Relaxed crystal structures

NbP (P-6m2), relaxed in r2SCAN:
{"group": "P-6m2", "cell": {"a": 3.334, "c": 3.327}, "sites": [["Nb", "1a", 0, 0, 0], ["P", "1d", "1/3", "2/3", 0.5]]}

VN (P-6m2), relaxed in PBEsol:
{"group": "P-6m2", "cell": {"a": 2.71, "c": 2.621}, "sites": [["V", "1a", 0, 0, 0], ["N", "1d", "1/3", "2/3", 0.5]]}
